Relaxed structures from a DFT study of randomly placed interstitial H atoms in Al3Sc (Pm-3m); 12.0 per 100 lattice sites, begun on the site that a DFT search chose

They can include metastable forms, forms that only their symmetry keeps from distorting, and reference structures, such as a clean host or a free molecule. Many lattices were held, and may come from another functional. Learned potentials proposed many of the starting structures, and made any amorphous part.

A periodic cell (156 Al, 25 H and 52 Sc atoms), relaxed in PBEsol with the lattice free:
233
Lattice="-4.0992 12.3047 -0.0006 -0.0048 -0.001 -16.369 -16.4163 -4.1081 -0.005" pbc="T T T"
Sc -16.432 -0.008 -16.371
Sc -12.324 -0.037 -16.368
Sc -4.045 -0.005 -16.352
Al -14.367 2.026 -16.356
Al -10.268 2.026 -16.364
Al -6.146 2.032 -16.367
Sc -12.326 4.072 -16.363
Sc -8.207 4.073 -16.366
Al -10.253 6.117 -16.353
Sc -16.418 8.232 -16.368
Sc -8.199 8.174 -16.369
Al -10.188 10.258 -16.363
Al -14.456 -2.07 -16.345
Sc -8.208 -0.031 -16.288
Sc -4.108 8.235 -16.311
H -2.038 3.9 -16.231
H -8.447 -2.056 -16.076
H -2.048 -0.311 -16.052
H -3.766 10.246 -16.124
Al -12.372 6.131 -14.433
Al -16.432 -2.073 -14.318
Al -12.333 -2.059 -14.258
Al -14.379 -0.021 -14.324
Al -10.337 -0.031 -14.302
Al -6.033 -0.038 -14.319
H -7.882 0.23 -14.305
Al -16.43 2.042 -14.336
Al -12.332 2.035 -14.316
Al -8.244 2.066 -14.328
Al -4.069 2.05 -14.319
H -7.952 3.998 -14.324
Al -2.023 4.044 -14.328
Al -18.405 4.13 -14.331
Al -14.371 4.09 -14.325
Al -10.327 4.09 -14.328
Al -6.04 4.102 -14.329
Al -4 6.023 -14.343
Al -16.4 6.148 -14.327
Al -8.204 6.183 -14.334
H -4.488 7.767 -14.329
Al -18.457 8.192 -14.326
Al -14.372 8.189 -14.316
Al -10.252 8.185 -14.34
Al -6.28 8.259 -14.307
Al -8.228 10.229 -14.307
Al -4.114 10.29 -14.28
Al -2.055 0.02 -14.202
Al -12.28 10.164 -14.21
H -12.021 6.114 -12.592
H -2.035 4.371 -12.415
Al -14.382 -2.057 -12.276
Al -10.261 -2.063 -12.279
Sc -16.455 0.004 -12.281
Sc -12.322 -0.013 -12.279
Sc -8.196 0.011 -12.32
Sc -4.113 0.009 -12.267
Al -14.378 2.013 -12.305
Al -10.267 2.039 -12.284
Al -18.463 2.146 -12.26
Al -6.129 2.053 -12.288
Sc -16.414 4.081 -12.292
Sc -8.195 4.07 -12.32
Sc -4.046 4.1 -12.264
Al -18.397 6.137 -12.287
Al -10.167 6.109 -12.261
Al -6.147 6.111 -12.289
Al -14.42 6.158 -12.269
Sc -12.302 8.128 -12.287
Sc -16.412 8.201 -12.281
Sc -4.12 8.2 -12.342
Al -10.252 10.249 -12.265
Al -6.274 10.223 -12.253
Sc -4.095 12.265 -12.274
Al -2.041 1.998 -12.242
Sc -12.33 4.112 -12.223
Sc -8.225 8.161 -12.217
H -4.381 10.237 -12.195
Al -16.439 -2.07 -10.277
Al -12.293 -2.056 -10.257
Al -14.378 -0.016 -10.254
Al -2.048 -0.004 -10.27
Al -14.493 4.095 -10.345
Al -18.463 8.213 -10.286
Al -8.233 -2.038 -10.245
Al -10.24 -0.021 -10.248
Al -6.163 -0.001 -10.227
Al -12.271 1.917 -10.238
Al -16.421 2.014 -10.215
Al -8.199 2.044 -10.235
Al -4.095 2.041 -10.209
H -12.69 3.732 -10.227
Al -18.461 4.08 -10.232
Al -10.212 4.099 -10.226
Al -6.124 4.063 -10.239
Al -8.108 5.994 -10.231
Al -16.438 6.163 -10.235
Al -12.31 6.189 -10.178
Al -4.091 6.152 -10.22
H -8.599 7.769 -10.226
Al -14.376 8.196 -10.238
Al -6.092 8.19 -10.249
Al -10.386 8.261 -10.232
Al -4.032 10.238 -10.208
Al -8.241 10.293 -10.238
Al -2.047 4.082 -10.146
H -14.354 4.393 -8.505
Al -14.25 -2.007 -8.275
H -2.043 -0.336 -8.264
Sc -8.23 8.149 -8.251
Al -10.286 -2.065 -8.212
Sc -16.399 -0.06 -8.169
Sc -12.294 -0.008 -8.184
Sc -8.216 0.005 -8.192
Al -14.37 1.953 -8.174
Al -10.255 2.046 -8.194
Al -18.457 2.054 -8.176
Al -6.156 2.051 -8.186
Al -2.099 2.092 -8.169
Sc -16.353 4.088 -8.184
Sc -12.356 4.066 -8.24
Sc -8.2 4.093 -8.178
Sc -4.113 4.11 -8.176
Al -18.396 6.027 -8.224
Al -10.282 6.102 -8.169
Al -6.141 6.132 -8.175
Sc -16.468 8.191 -8.176
Sc -12.316 8.192 -8.182
Sc -4.111 8.239 -8.159
Al -6.282 10.115 -8.245
Al -10.267 10.241 -8.198
Sc -4.084 -0.029 -8.135
Al -14.364 6.262 -8.133
Sc -20.479 8.184 -8.148
H -16.031 -2.067 -7.841
H -18.461 7.88 -7.839
H -4.503 10.247 -7.841
Al -12.361 10.233 -6.27
H -4.464 -0.365 -6.159
Al -6.258 0.073 -6.168
Al -14.348 4.049 -6.168
Al -10.27 8.144 -6.205
Al -8.171 10.107 -6.155
Al -12.316 -2.053 -6.129
Al -14.347 -0.012 -6.131
Al -10.265 -0.01 -6.146
Al -2.003 0.042 -6.076
Al -16.403 2.035 -6.143
Al -12.308 2.041 -6.139
Al -8.237 2.064 -6.135
Al -4.087 2.112 -6.135
Al -18.446 4.085 -6.131
Al -10.278 4.087 -6.14
Al -6.164 4.09 -6.132
Al -2.06 4.114 -6.127
Al -16.391 6.133 -6.123
Al -12.323 6.136 -6.134
Al -8.22 6.123 -6.132
Al -4.097 6.14 -6.13
Al -6.167 8.142 -6.117
Al -14.361 8.222 -6.127
Al -16.467 -2.05 -6.031
Al -18.44 8.215 -6.018
Al -4.043 10.224 -6.014
H -11.94 10.233 -4.464
Sc -4.113 -0.01 -4.165
H -14.364 4.297 -4.247
Al -10.304 -2.052 -4.086
Al -14.366 -2.041 -4.088
Sc -8.197 -0.061 -4.121
Sc -16.402 0.005 -4.108
Sc -12.309 -0.002 -4.091
Al -18.46 2.046 -4.102
Al -14.354 1.978 -4.08
Al -10.256 2.028 -4.084
Al -6.166 2.032 -4.079
Al -2.06 2.056 -4.066
Sc -16.378 4.086 -4.086
Sc -12.348 4.08 -4.084
Sc -8.199 4.074 -4.056
Sc -4.12 4.094 -4.052
Al -18.439 6.116 -4.069
Al -10.263 6.071 -4.097
Al -6.166 6.143 -4.079
Al -14.354 6.231 -4.087
Sc -20.496 8.193 -4.106
Sc -16.411 8.188 -4.089
Sc -8.262 8.194 -4.093
Sc -4.098 8.176 -4.099
Al -6.163 10.22 -4.118
Al -10.146 10.354 -4.064
Sc -12.274 8.23 -4.039
H -10.26 8.528 -3.808
Al -16.411 -2.064 -2.064
Al -12.351 -2.038 -2.143
Al -2.042 -0.033 -2.131
Al -4.071 1.928 -2.063
H -8.184 3.85 -2.053
H -4.373 3.81 -2.062
Al -18.463 4.104 -2.053
Al -1.979 4.135 -2.119
Al -16.377 6.135 -2.055
Al -18.468 8.19 -2.05
Al -6.153 8.169 -2.068
Al -4.126 10.23 -2.117
Al -8.186 -1.983 -2.023
Al -14.369 -0.017 -2.04
Al -10.259 -0.025 -2.04
Al -6.142 -0.016 -2.014
Al -8.193 1.914 -2.04
Al -16.408 2.041 -2.05
Al -12.32 2.023 -2.036
Al -10.31 4.047 -2.04
Al -14.371 4.072 -1.98
Al -6.192 4.121 -2.036
Al -12.263 6.022 -2.036
Al -8.228 6.189 -2.048
Al -4.072 6.213 -2.037
H -12.69 7.825 -2.042
Al -14.473 8.284 -2.043
Al -8.181 10.257 -2.036
Al -10.211 8.19 -1.935
H -12.399 -2.046 -0.237
Al -2.023 1.999 -0.065
Sc -4.062 4.08 -0.059
Al -6.206 10.137 -0.068
Al -10.297 -2.048 -0.002
Al -18.456 2.11 -0.023
Sc -16.408 4.086 -0.008
Al -14.391 6.134 -0.008
Al -6.151 6.12 -0.003
Al -18.34 6.154 -0.047
Sc -12.331 8.209 -0.044
Sc -4.124 12.244 -0.007
